Relaxed structures: P3121 GeO2(10-11) on P213 RuSi(100)

2 cells of GeO2(10-11) on 3 of RuSi(100), with [1-210] along [010]; the film is strained by −0.4% and −4.6% in the plane and +1.5% along its normal. The learned potential PET-MAD placed the film on the substrate, for up to three pairs of terminations. DFT then relaxed up to 6 Å on each side of the interface, with the rest of the substrate held and the rest of the film rigid, and the same atoms of each slab alone.

The strained slab of P3121 GeO2(10-11) alone (36 Ge and 72 O atoms), relaxed in r2SCAN+rVV10:
108
Lattice="4.7012 0 0 0 14.1035 0 0 0 33.6" pbc="T T F"
O 4.695 8.369 7.076
O 1.317 1.032 7.415
O 3.418 3.25 7.784
O 1.84 10.608 7.819
O 3.94 12.504 7.945
Ge 0.754 9.245 8.242
Ge 0.262 13.907 8.334
Ge 2.538 1.826 8.413
O 1.073 4.959 8.446
Ge 4.126 4.471 8.806
O 3.443 6.07 8.78
Ge 2.527 11.827 8.829
O 3.857 0.902 9.107
Ge 1.795 6.382 9.162
O 1.574 13.269 9.239
O 1.64 8.05 9.378
O 4.536 9.86 9.691
O 1.789 2.448 9.874
O 2.338 11.139 10.439
O 4.15 4.11 10.544
O 1.59 5.999 11.13
Ge 4.656 9.18 11.28
O 4.108 13.036 11.273
Ge 2.344 2.05 11.486
O 3.888 7.575 11.577
Ge 0.603 4.561 11.761
O 1.686 0.5 11.936
O 4.016 1.829 11.907
Ge 3.134 11.695 11.858
O 1.514 8.885 12.022
Ge 4.697 0.243 12.236
Ge 2.285 7.365 12.219
O 1.774 3.442 12.381
O 4.101 10.37 12.44
O 4.377 5.016 13.152
O 2.027 12.068 13.152
O 2.028 6.853 13.881
O 4.379 13.905 13.881
O 1.713 1.482 14.694
O 4.063 8.534 14.694
Ge 4.667 4.591 14.826
Ge 2.316 11.643 14.826
Ge 0.704 0.165 15.245
O 3.981 3.03 15.218
Ge 3.054 7.217 15.245
O 1.63 10.082 15.218
O 1.631 4.354 15.274
O 3.981 11.406 15.274
Ge 2.315 2.792 15.664
Ge 4.665 9.844 15.664
O 4.073 5.907 15.795
O 1.722 12.958 15.795
O 4.377 0.525 16.608
O 2.027 7.577 16.608
O 2.028 2.363 17.337
O 4.379 9.414 17.337
O 4.063 4.043 18.15
O 1.713 11.095 18.15
Ge 4.667 0.101 18.283
Ge 2.316 7.152 18.283
Ge 3.054 2.726 18.701
O 1.63 5.591 18.674
O 3.981 6.915 18.73
Ge 0.704 9.778 18.701
O 3.981 12.643 18.674
O 1.631 13.967 18.73
Ge 4.665 5.354 19.12
Ge 2.315 12.405 19.12
O 4.073 1.416 19.251
O 1.722 8.468 19.251
O 2.027 3.086 20.065
O 4.377 10.138 20.065
O 4.379 4.924 20.794
O 2.028 11.975 20.794
O 1.713 6.604 21.607
O 4.063 13.656 21.607
Ge 2.273 2.666 21.74
Ge 4.623 9.717 21.74
O 1.588 1.11 22.155
O 3.944 2.431 22.166
Ge 0.68 5.32 22.183
O 3.939 8.162 22.155
O 1.594 9.483 22.166
Ge 3.031 12.372 22.183
Ge 4.618 0.87 22.58
Ge 2.268 7.921 22.58
O 1.665 3.974 22.702
O 4.016 11.026 22.702
O 4.534 5.854 23.604
O 2.183 12.905 23.604
O 4.207 0.343 24.197
O 1.857 7.395 24.197
O 3.66 3.867 24.922
O 1.309 10.919 24.922
O 1.367 2.047 25.037
O 3.718 9.098 25.037
Ge 4.577 5.308 25.283
Ge 2.227 12.36 25.283
Ge 0.225 0.887 25.686
Ge 2.575 7.939 25.686
Ge 2.445 3.109 25.825
Ge 0.095 10.161 25.825
O 1.322 4.612 26.128
O 3.673 11.664 26.128
O 3.654 6.559 26.206
O 1.303 13.611 26.206
O 3.644 1.763 26.606
O 1.294 8.815 26.606
